Relaxed structures from a DFT study of these cases:
- an O vacancy with added S near the interface of amorphous Al2O3 on amorphous InGaZnO4
- an O vacancy near the interface of amorphous Al2O3 on amorphous InGaZnO4

They can include metastable forms and reference structures, such as a clean host or a free molecule. Learned potentials proposed many of the starting structures, and made any amorphous part.

A periodic cell (Al52Ga20In20O157SZn20), relaxed in r2SCAN:
270
Lattice="11 0 0 0 11 0 0 0 25.6374" pbc="T T T"
O 7.566 9.508 0.236
O 0.256 9.938 0.25
Ga 8.293 3.771 0.34
In 2.548 3.977 0.537
Zn 6.959 0.271 0.735
Zn 3.509 0.558 0.708
O 5.71 7.225 0.728
Ga 5.677 5.329 1.125
O 8.974 5.34 1.126
In 3.568 7.544 1.086
O 1.378 7.743 1.144
In 9.397 9.098 1.067
O 5.81 3.227 1.22
In 10.944 6.163 1.195
O 3.823 5.418 1.337
O 9.069 2.674 1.631
O 3.327 9.826 1.615
O 3.048 2.215 1.668
Zn 10.975 2.902 1.663
O 0.39 0.977 1.754
Zn 1.448 9.663 1.853
O 0.923 4.48 2.2
O 5.823 0.284 2.399
O 8.772 10.618 2.468
Ga 5.789 2.117 2.614
O 9.63 7.56 2.554
O 6.384 5.554 2.903
Zn 8.444 5.826 2.984
Ga 10.349 0.311 3.099
O 4.282 7.707 3.106
Ga 2.829 2.03 3.464
Zn 8.845 2.885 3.533
O 0.382 9.738 3.508
In 4.264 9.881 3.51
O 1.032 6.719 3.716
O 7.154 2.1 3.855
O 4.579 2.687 3.919
Zn 4.971 4.697 4.01
Ga 1.319 4.876 3.996
Ga 10.722 7.991 3.991
O 2.9 0.365 4.179
In 7.364 10.919 4.151
O 9.355 4.558 4.277
Zn 2.857 7.122 4.279
In 6.025 7.324 4.303
O 1.609 3.009 4.375
O 10.089 1.469 4.499
O 6.014 9.384 4.492
O 3.186 5.191 4.587
O 7.925 6.895 5.01
Zn 1.589 10.195 5.041
O 2.94 8.836 5.137
Ga 5.708 2.423 5.526
O 8.764 10.057 5.481
O 6.162 4.232 5.554
Zn 0.108 2.949 5.672
O 10.65 8.129 5.792
O 0.835 4.906 5.92
O 6.57 0.885 5.953
In 8.271 4.989 5.98
O 5.044 6.819 6.126
In 2.775 4.052 6.409
In 9.759 0.54 6.499
O 4.13 2.334 6.601
In 8.659 8.239 6.608
O 0.813 10.749 6.731
Zn 0.274 6.531 6.754
In 3.869 8.29 6.939
O 9.705 2.624 7.03
Zn 2.731 0.923 7.098
O 1.483 2.512 7.173
O 4.13 10.391 7.315
Zn 5.641 5.386 7.371
O 9.392 6.298 7.399
O 1.739 7.672 7.6
In 6.333 10.813 7.678
O 7.42 4.422 7.806
O 7.018 8.803 7.795
Ga 0.795 9.279 7.874
O 8.416 0.402 8.146
O 3.991 4.511 8.052
In 8.074 2.545 8.517
O 6.063 1.869 8.641
Ga 4.396 2.703 8.558
O 10.094 9.033 8.593
In 0.238 3.036 8.796
Zn 8.53 5.5 9.035
O 4.182 8.318 9.05
O 3.312 1.157 9.116
Ga 3.857 10.211 9.229
O 5.916 6.105 9.255
O 1.93 9.748 9.332
O 10.923 1.101 9.522
O 9.44 3.801 9.637
Zn 2.241 7.607 9.569
In 6.295 8.135 9.651
O 5.683 10.382 9.817
O 1.727 3.867 9.963
In 9.332 10.92 9.995
Zn 1.62 0.504 10.092
Ga 9.973 7.885 10.102
O 8.302 7.06 10.214
Ga 4.672 5.264 10.302
O 0.473 6.903 10.324
O 4.547 3.394 10.379
Zn 6.097 1.274 10.551
O 8.052 1.509 10.58
O 3.187 6.394 10.74
Ga 2.884 2.967 11.18
O 9.739 9.347 11.274
In 1.233 5.313 11.53
O 2.19 1.354 11.678
In 9.216 2.831 11.709
O 3.399 9.351 11.783
Zn 7.513 6.254 11.938
Ga 4.226 7.489 11.947
O 5.907 8.464 11.947
O 5.429 5.917 11.982
O 5.216 1.194 12.231
O 0.01 3.645 12.178
O 8.145 4.524 12.354
Zn 5.026 10.303 12.35
O 2.852 4.217 12.499
O 10.127 1.054 12.745
Ga 0.948 1.234 13.018
Ga 9.807 8.916 13.069
O 8.316 7.711 13.21
O 0.57 8.277 13.346
Ga 2.312 9.127 13.289
Zn 4.372 4.852 13.396
O 3.264 7.367 13.483
O 0.63 5.606 13.563
Ga 5.944 2.006 13.672
O 7.801 2.153 13.739
Ga 6.709 8.421 13.744
O 5.903 3.814 13.919
O 1.538 10.731 13.906
Al 0.133 3.975 13.958
Al 7.779 4.026 14.006
O 6.261 10.165 14.055
O 1.079 2.515 14.275
O 9.493 9.929 14.548
Al 0.695 6.976 14.566
O 9.512 3.806 14.725
In 9.311 1.066 14.785
O 7.478 5.522 15.04
O 3.134 9.227 15.094
O 5.774 7.587 15.218
O 4.133 5.698 15.297
Al 3.641 7.501 15.303
O 5.347 1.426 15.37
O 10.246 7.252 15.51
Al 1.961 10.421 15.647
O 1.981 6.767 15.71
Al 6.205 10.902 15.662
O 3.111 3.395 15.809
Al 5.822 5.705 15.801
Al 1.467 2.5 16.029
O 0.717 4.256 16.026
Al 8.714 6.475 15.95
Al 9.845 8.972 16
Al 2.473 5.041 16.052
O 7.847 0.237 16.234
O 2.31 0.981 16.285
O 8.226 8.203 16.333
O 10.633 1.855 16.403
Al 4.613 2.73 16.404
O 0.463 9.666 16.373
Al 9.934 3.581 16.551
O 5.771 4.074 16.646
O 5.546 9.73 16.796
O 8.193 2.758 16.888
Al 6.552 8.205 16.908
O 9.021 5.142 17.083
Al 7.384 4.269 17.325
O 3.961 7.638 17.279
O 6.665 6.357 17.38
Al 7.914 1.207 17.728
O 2.725 10.137 17.689
O 2.555 5.202 17.828
Al 4.189 9.285 17.829
O 4.303 1.931 17.937
O 1.595 2.561 18.044
Al 2.655 1.031 18.13
Al 0.974 9.569 18.088
Al 2.739 6.861 18.339
O 10.41 3.514 18.417
Al 10.925 1.788 18.603
Al 1.228 4.279 18.639
O 1.377 7.937 18.566
O 10.183 9.08 18.602
O 6.505 0.617 18.66
O 9.339 0.843 18.712
O 6.792 8.52 18.689
O 0.869 0.198 18.825
O 0.193 5.739 18.93
Al 7.205 6.829 19.122
Al 9.586 4.98 19.222
O 8.934 6.723 19.313
Al 10.694 7.425 19.29
Al 5.062 1.512 19.513
S 7.551 3.961 19.457
O 4.566 9.308 19.611
Al 9.474 10.338 19.647
Al 6.389 9.994 19.759
O 3.316 0.836 19.884
O 3.464 6.723 19.959
O 5.967 6.334 20.309
O 0.467 1.942 20.431
O 1.926 4.238 20.355
O 7.987 10.194 20.508
Al 0.98 0.22 20.714
O 5.601 2.76 20.719
Al 4.861 7.747 20.733
O 5.55 0.283 20.872
O 2.05 9.754 20.862
Al 5.956 4.614 20.976
O 9.845 4.701 20.998
O 0.066 7.495 21.022
Al 3.759 10.428 20.961
Al 2.902 5.515 21.107
O 10.432 10.414 21.082
O 6.233 8.717 21.448
Al 1.305 3.013 21.492
O 4.3 4.685 21.815
Al 1.623 8.204 21.788
Al 6.499 1.632 21.893
Al 0.043 5.81 21.874
O 3.636 8.264 22.002
Al 7.568 9.623 22.132
O 1.798 6.345 22.188
O 8.178 2.353 22.274
Al 8.803 4.211 22.38
O 7.117 4.877 22.396
O 0.987 0.489 22.534
O 2.696 2.438 22.507
O 0.525 4.024 22.683
O 3.861 10.928 22.785
Al 10.582 10.277 22.87
O 6.933 0.092 23.023
Al 4.112 3.354 22.982
O 9.04 9.104 22.996
O 9.751 5.967 23.116
O 5.575 2.378 23.247
Al 2.456 0.848 23.317
O 0.74 8.891 23.287
Al 4.13 7.941 23.649
O 5.02 6.484 23.714
Al 6.566 5.793 23.808
Al 9.26 7.497 23.785
Al 5.32 10.84 23.807
Al 8.678 1.758 23.89
O 9.976 0.561 24.187
O 9.299 3.561 24.192
O 7.575 7.198 24.249
Al 0.088 3.957 24.349
O 5.338 9.139 24.291
O 4.023 3.479 24.746
O 2.806 8.086 24.772
O 2.125 0.551 24.98
Al 1.024 8.423 25.025
Al 5.675 2.633 25.098
O 7.491 1.971 25.219
O 6.691 4.644 25.184
O 0.972 5.173 25.245
O 10.257 7.687 25.246
Al 6.538 8.247 25.243
O 5.182 0.802 25.305
O 0.551 2.595 25.366
Al 0.418 0.767 25.514

A periodic cell (Al52Ga20In20O157SZn20, charge +1, net moment 1 μB), relaxed in r2SCAN:
270
Lattice="11 0 0 0 11 0 0 0 25.6374" pbc="T T T"
O 7.566 9.518 0.239
O 0.267 9.93 0.233
Ga 8.289 3.779 0.349
In 2.541 3.966 0.552
Zn 6.974 0.293 0.728
Zn 3.535 0.56 0.711
O 5.685 7.195 0.673
Ga 5.666 5.309 1.134
O 8.964 5.346 1.128
In 3.557 7.532 1.092
O 1.376 7.74 1.145
In 9.404 9.103 1.064
O 5.812 3.229 1.206
In 10.942 6.159 1.208
O 3.814 5.407 1.345
O 9.069 2.667 1.619
O 3.332 9.82 1.601
O 0.394 0.972 1.746
O 3.058 2.211 1.671
Zn 10.972 2.894 1.663
Zn 1.453 9.666 1.847
O 0.92 4.471 2.198
O 5.811 0.291 2.368
O 8.772 10.627 2.45
O 9.629 7.565 2.548
Ga 5.776 2.121 2.605
O 6.376 5.559 2.897
Zn 8.436 5.837 2.989
Ga 10.349 0.309 3.093
O 4.281 7.703 3.099
Ga 2.825 2.031 3.467
Zn 8.841 2.887 3.525
O 0.382 9.738 3.5
In 4.257 9.88 3.502
O 1.025 6.715 3.706
O 7.15 2.099 3.836
O 4.574 2.689 3.917
Zn 4.963 4.702 4.011
Ga 1.314 4.874 3.998
Ga 10.721 7.994 3.987
In 7.359 10.924 4.133
O 2.893 0.361 4.168
O 9.356 4.558 4.268
Zn 2.851 7.12 4.273
In 6.019 7.328 4.303
O 1.604 3.009 4.376
O 10.088 1.474 4.485
O 6.011 9.39 4.475
O 3.179 5.194 4.591
O 7.923 6.893 4.993
Zn 1.586 10.197 5.042
O 2.935 8.835 5.129
Ga 5.701 2.427 5.521
O 6.16 4.234 5.544
O 8.759 10.054 5.456
Zn 0.11 2.952 5.677
O 10.647 8.134 5.788
O 6.564 0.888 5.939
O 0.831 4.911 5.922
In 8.271 4.987 5.97
O 5.043 6.826 6.127
In 2.771 4.065 6.421
In 9.752 0.541 6.47
O 4.124 2.343 6.603
In 8.65 8.239 6.588
O 0.806 10.756 6.729
Zn 0.268 6.537 6.753
In 3.859 8.294 6.933
O 9.707 2.62 7.023
Zn 2.721 0.935 7.107
O 1.48 2.521 7.183
O 4.118 10.401 7.31
Zn 5.643 5.391 7.362
O 9.382 6.306 7.392
O 1.731 7.682 7.604
In 6.327 10.813 7.66
O 7.413 4.419 7.792
O 7.018 8.808 7.786
Ga 0.793 9.29 7.878
O 8.415 0.399 8.121
O 3.997 4.521 8.058
In 8.07 2.538 8.491
O 6.063 1.861 8.628
Ga 4.402 2.708 8.551
O 10.095 9.043 8.609
In 0.235 3.036 8.809
Zn 8.512 5.503 9.021
O 4.177 8.324 9.043
O 3.312 1.168 9.133
Ga 3.853 10.221 9.219
O 5.929 6.11 9.252
O 1.929 9.762 9.337
O 10.92 1.115 9.57
O 9.415 3.793 9.623
Zn 2.246 7.622 9.569
In 6.291 8.142 9.641
O 5.677 10.379 9.812
O 1.741 3.869 9.957
In 9.336 10.891 9.955
Zn 1.619 0.505 10.125
Ga 9.977 7.878 10.108
O 8.307 7.055 10.214
Ga 4.678 5.267 10.289
O 0.487 6.915 10.345
O 4.57 3.396 10.372
Zn 6.096 1.264 10.535
O 8.051 1.471 10.572
O 3.196 6.402 10.737
Ga 2.905 2.963 11.159
O 9.742 9.342 11.281
In 1.277 5.328 11.523
O 2.195 1.371 11.707
In 9.186 2.819 11.671
O 3.392 9.352 11.799
Zn 7.508 6.236 11.918
O 5.904 8.465 11.941
O 5.434 5.915 11.979
Ga 4.227 7.491 11.952
O 10.972 3.687 12.098
O 5.237 1.199 12.228
Zn 5.027 10.307 12.338
O 8.162 4.523 12.386
O 2.869 4.212 12.483
O 10.148 1.112 12.781
Ga 0.97 1.272 13.059
Ga 9.803 8.877 13.062
O 8.313 7.677 13.214
Ga 2.3 9.127 13.296
Zn 4.379 4.855 13.391
O 0.569 8.252 13.374
O 3.266 7.361 13.491
O 0.689 5.566 13.611
Ga 5.962 2.019 13.661
Ga 6.711 8.411 13.727
O 7.821 2.173 13.782
Al 0.049 3.974 13.835
O 5.908 3.823 13.941
O 1.513 10.739 13.918
Al 7.787 4.034 14.036
O 6.267 10.155 14.04
O 1.048 2.607 14.297
O 9.488 9.889 14.542
Al 0.703 6.953 14.593
In 9.32 1.021 14.775
O 9.537 3.897 14.78
O 7.478 5.484 15.13
O 3.116 9.226 15.098
O 5.789 7.581 15.224
O 4.133 5.701 15.304
Al 3.639 7.504 15.304
O 5.348 1.427 15.35
O 10.251 7.207 15.544
Al 6.202 10.902 15.636
O 1.987 6.764 15.745
Al 1.942 10.419 15.653
O 3.091 3.393 15.808
Al 5.808 5.71 15.834
Al 8.724 6.441 16.01
Al 9.846 8.941 15.996
Al 1.437 2.51 16.056
Al 2.504 5.046 16.085
O 7.85 0.212 16.213
O 2.281 0.985 16.28
O 10.603 1.847 16.371
Al 4.597 2.719 16.378
O 0.746 4.25 16.352
O 8.237 8.173 16.364
O 0.451 9.653 16.387
Al 9.926 3.553 16.591
O 5.732 4.072 16.681
O 5.543 9.742 16.779
O 8.164 2.744 16.923
Al 6.546 8.217 16.895
O 8.982 5.111 17.192
Al 7.344 4.245 17.332
O 3.986 7.662 17.28
O 6.641 6.359 17.426
Al 7.933 1.16 17.707
O 2.719 10.146 17.689
Al 4.196 9.311 17.825
O 4.3 1.905 17.904
O 2.652 5.211 17.857
Al 2.646 1.022 18.129
O 1.576 2.515 18.089
Al 0.973 9.561 18.1
Al 2.774 6.876 18.339
O 10.353 3.463 18.47
Al 1.212 4.291 18.475
O 6.515 0.599 18.641
O 1.401 7.937 18.579
O 10.179 9.048 18.619
O 9.341 0.814 18.718
Al 10.926 1.771 18.686
O 6.806 8.57 18.677
O 0.184 5.749 18.836
O 0.856 0.172 18.863
Al 7.195 6.903 19.123
Al 9.628 4.979 19.195
O 8.901 6.674 19.339
Al 10.716 7.414 19.279
Al 5.08 1.477 19.45
S 7.476 3.873 19.529
O 4.574 9.342 19.614
Al 9.481 10.314 19.662
Al 6.397 10.009 19.778
O 3.345 0.848 19.874
O 3.487 6.747 19.965
O 1.865 4.26 20.3
O 5.989 6.387 20.325
O 0.443 1.909 20.48
O 7.991 10.214 20.526
O 5.782 2.811 20.568
Al 0.962 0.192 20.75
Al 4.848 7.779 20.751
O 5.57 0.353 20.872
O 2.053 9.751 20.86
Al 5.963 4.729 21.036
O 9.828 4.699 20.968
Al 2.884 5.5 21.048
O 0.081 7.465 21.006
Al 3.749 10.442 20.966
O 10.426 10.378 21.107
O 6.224 8.763 21.438
Al 1.29 3.041 21.46
O 4.285 4.628 21.737
Al 1.635 8.194 21.79
Al 6.559 1.614 21.905
Al 0.055 5.8 21.865
O 3.632 8.291 22.011
Al 7.577 9.63 22.147
O 1.82 6.329 22.172
O 8.206 2.362 22.282
Al 8.833 4.242 22.401
O 7.139 4.901 22.41
O 2.669 2.453 22.495
O 0.992 0.447 22.561
O 0.5 4.034 22.668
O 3.865 10.948 22.771
Al 10.584 10.255 22.898
O 6.927 0.094 23.025
Al 4.075 3.377 22.992
O 9.036 9.098 23.013
O 9.739 5.964 23.09
O 5.566 2.432 23.16
Al 2.457 0.859 23.321
O 0.734 8.853 23.284
O 5.018 6.452 23.602
Al 4.13 7.917 23.648
Al 6.569 5.803 23.828
Al 9.261 7.487 23.792
Al 5.313 10.822 23.802
Al 8.715 1.782 23.903
O 9.982 0.561 24.198
O 9.314 3.576 24.201
O 7.573 7.203 24.259
O 5.337 9.123 24.283
Al 0.105 3.958 24.351
O 4.023 3.485 24.742
O 2.808 8.052 24.768
O 2.145 0.557 24.985
Al 1.028 8.401 25.027
Al 5.687 2.653 25.067
O 7.49 1.985 25.195
O 6.682 4.632 25.171
O 0.977 5.179 25.243
O 10.256 7.674 25.248
O 5.185 0.826 25.264
Al 6.544 8.26 25.256
O 0.569 2.594 25.36
Al 0.436 0.762 25.516

A periodic cell (Al52Ga20In20O157SZn20, charge +2), relaxed in r2SCAN:
270
Lattice="11 0 0 0 11 0 0 0 25.6374" pbc="T T T"
O 7.589 9.481 0.247
O 0.273 9.922 0.247
Ga 8.259 3.758 0.368
In 2.537 3.966 0.557
O 5.682 7.159 0.634
Zn 3.534 0.56 0.735
Zn 7.02 0.257 0.797
Ga 5.67 5.294 1.116
O 8.947 5.34 1.098
In 3.573 7.532 1.073
O 1.404 7.726 1.125
In 9.421 9.094 1.087
O 5.87 3.238 1.213
In 10.939 6.154 1.207
O 3.82 5.402 1.336
O 9.072 2.668 1.631
O 3.336 9.812 1.603
O 3.081 2.221 1.681
Zn 10.974 2.903 1.683
O 0.392 0.979 1.757
Zn 1.461 9.649 1.862
O 0.923 4.487 2.194
O 5.814 0.299 2.405
O 8.747 10.646 2.429
Ga 5.775 2.132 2.618
O 9.643 7.548 2.55
O 6.383 5.571 2.879
Zn 8.43 5.833 2.968
Ga 10.331 0.312 3.088
O 4.292 7.71 3.087
Ga 2.829 2.047 3.477
Zn 8.843 2.901 3.539
O 0.367 9.74 3.491
In 4.251 9.887 3.514
O 1.041 6.732 3.708
O 7.149 2.123 3.85
O 4.577 2.712 3.924
Zn 4.967 4.725 3.997
Ga 1.323 4.893 4
Ga 10.723 7.992 3.999
O 2.89 0.377 4.177
In 7.341 10.942 4.153
O 1.587 3.027 4.349
O 9.369 4.583 4.253
Zn 2.869 7.135 4.282
In 6.026 7.345 4.298
O 10.083 1.484 4.472
O 5.999 9.404 4.502
O 3.187 5.205 4.595
O 7.929 6.921 4.992
Zn 1.575 10.21 5.039
O 2.936 8.856 5.128
O 8.765 10.065 5.433
Ga 5.722 2.468 5.522
O 6.172 4.278 5.529
Zn 0.133 2.962 5.664
O 10.653 8.158 5.796
O 0.847 4.934 5.934
O 6.572 0.924 5.956
In 8.295 5.02 5.96
O 5.032 6.858 6.114
In 9.752 0.559 6.443
In 2.791 4.117 6.446
O 4.152 2.403 6.617
In 8.646 8.267 6.589
O 0.795 10.781 6.724
Zn 0.275 6.562 6.761
In 3.876 8.339 6.936
O 9.734 2.638 7.006
Zn 2.755 0.969 7.093
O 1.512 2.537 7.158
Zn 5.669 5.428 7.327
O 4.119 10.445 7.317
O 9.384 6.34 7.389
O 1.742 7.713 7.602
In 6.326 10.86 7.684
O 7.428 4.44 7.771
O 7.029 8.86 7.799
Ga 0.797 9.316 7.868
O 8.43 0.434 8.099
O 4.029 4.575 8.088
In 8.086 2.566 8.47
O 6.08 1.903 8.649
Ga 4.422 2.741 8.562
O 10.103 9.079 8.618
In 0.255 3.067 8.762
Zn 8.495 5.547 9.012
O 3.31 1.217 9.144
O 4.188 8.372 9.052
O 5.968 6.165 9.206
Ga 3.854 10.269 9.233
O 1.929 9.804 9.328
O 9.443 3.836 9.575
Zn 2.255 7.665 9.561
O 10.895 1.207 9.658
In 6.308 8.191 9.654
O 5.672 10.445 9.829
O 1.755 3.909 9.913
In 9.341 10.903 9.921
Zn 1.601 0.534 10.119
Ga 9.993 7.92 10.128
Ga 4.682 5.311 10.192
O 8.328 7.095 10.22
O 4.573 3.438 10.382
O 0.507 6.962 10.352
Zn 6.108 1.33 10.573
O 8.065 1.484 10.561
O 3.209 6.426 10.71
Ga 2.89 2.977 11.121
O 9.802 9.403 11.289
In 1.293 5.366 11.494
In 9.283 2.827 11.554
O 2.199 1.384 11.708
O 3.399 9.399 11.807
O 5.456 5.964 11.913
Zn 7.548 6.256 11.923
Ga 4.243 7.544 11.911
O 5.903 8.534 11.916
O 0.05 3.667 12.065
O 5.249 1.289 12.278
O 8.196 4.488 12.268
Zn 5.03 10.383 12.356
O 2.814 4.193 12.481
O 10.141 1.166 12.818
Ga 0.98 1.273 13.059
Ga 9.804 8.95 13.075
Zn 4.337 4.923 13.238
O 8.323 7.762 13.164
Ga 2.296 9.111 13.284
O 3.254 7.35 13.436
O 0.546 8.274 13.433
O 0.675 5.58 13.596
Ga 5.911 2.129 13.738
Ga 6.705 8.452 13.7
Al 0.113 3.959 13.787
O 7.76 2.244 13.892
Al 7.886 4.068 13.936
O 1.51 10.733 13.91
O 5.902 3.985 13.966
O 6.32 10.212 14.045
O 1.057 2.581 14.344
Al 0.693 6.941 14.621
O 9.475 9.946 14.59
O 9.6 3.879 14.746
In 9.307 1.081 14.781
O 7.577 5.591 14.828
O 5.729 7.563 15.075
O 3.125 9.207 15.087
O 4.124 5.655 15.233
Al 3.699 7.48 15.245
O 5.272 1.416 15.369
Al 5.865 5.493 15.449
O 10.23 7.165 15.585
Al 1.927 10.379 15.627
Al 6.199 10.917 15.649
O 2.019 6.755 15.738
O 3.128 3.356 15.888
Al 8.624 6.463 15.964
Al 9.844 8.908 15.982
Al 1.503 2.508 16.083
Al 2.578 5.048 16.083
O 7.768 0.524 16.274
O 2.202 0.928 16.328
O 0.824 4.275 16.337
O 8.2 8.211 16.313
O 10.447 1.94 16.446
O 0.459 9.599 16.391
Al 4.608 2.661 16.484
Al 10.116 3.736 16.534
O 5.813 3.982 16.586
O 5.602 9.681 16.764
Al 6.513 8.063 16.886
O 8.897 5.005 17.057
O 6.657 6.258 17.08
O 4.039 7.62 17.271
Al 7.162 4.608 17.497
O 2.745 10.092 17.722
Al 4.235 9.272 17.798
Al 7.82 1.08 17.922
O 2.683 5.192 17.873
O 4.259 1.83 18.004
O 1.579 2.494 18.099
O 7.544 2.851 18.091
Al 0.995 9.512 18.094
Al 2.606 0.941 18.175
Al 2.82 6.86 18.338
O 10.383 3.483 18.442
Al 1.256 4.279 18.514
O 1.421 7.894 18.613
O 10.195 9.016 18.636
O 6.394 0.443 18.693
Al 10.912 1.767 18.663
O 6.868 8.462 18.656
O 9.324 0.797 18.771
O 0.175 5.726 18.812
O 0.85 0.136 18.852
Al 9.649 4.945 19.245
Al 10.725 7.38 19.264
O 8.927 6.643 19.407
S 7.736 3.767 19.508
Al 4.971 1.343 19.586
O 4.648 9.192 19.583
Al 6.401 9.937 19.69
Al 9.528 10.289 19.685
Al 7.371 7.247 19.832
O 3.264 0.675 19.978
O 3.497 6.686 19.99
O 6.004 6.134 20.208
O 1.839 4.261 20.328
O 0.457 1.879 20.472
O 7.994 10.177 20.494
O 5.671 2.628 20.649
Al 1.045 0.159 20.747
Al 4.904 7.608 20.668
O 5.544 0.106 20.93
O 2.03 9.603 20.912
Al 5.89 4.473 20.979
O 9.815 4.638 21.017
O 10.955 7.392 21.018
Al 2.873 5.478 21.093
Al 3.776 10.196 21.093
O 10.469 10.348 21.119
O 6.653 8.289 21.239
Al 1.294 3.003 21.476
O 4.248 4.556 21.752
Al 1.385 8.173 21.785
Al 6.505 1.523 21.93
Al 0.035 5.741 21.909
O 4.02 8.465 21.947
Al 7.621 9.566 22.122
O 1.824 6.412 22.159
O 8.173 2.279 22.296
O 7.112 4.814 22.324
Al 8.798 4.154 22.43
O 2.66 2.416 22.51
O 1.019 0.413 22.558
O 0.564 4.055 22.682
Al 10.581 10.276 22.921
O 3.86 10.92 22.857
Al 4.077 3.305 23.016
O 9.055 9.074 23.016
O 6.907 10.982 23.013
O 9.733 5.932 23.124
O 5.564 2.349 23.219
O 0.672 8.836 23.307
Al 2.46 0.836 23.355
O 5 6.431 23.509
Al 4.17 7.93 23.613
Al 6.545 5.763 23.754
Al 9.263 7.462 23.817
Al 8.719 1.753 23.924
Al 5.316 10.798 23.868
O 9.994 0.547 24.203
O 9.322 3.536 24.167
O 7.559 7.161 24.213
O 5.381 9.09 24.294
Al 0.103 3.955 24.36
O 2.819 8.064 24.707
O 4.023 3.448 24.762
O 2.137 0.558 25.016
Al 1.037 8.393 25.038
Al 5.698 2.623 25.091
O 6.67 4.598 25.111
O 7.507 1.952 25.215
O 0.977 5.181 25.237
O 5.213 0.795 25.329
O 10.256 7.661 25.268
Al 6.579 8.222 25.255
O 0.558 2.593 25.367
Al 0.438 0.761 25.547
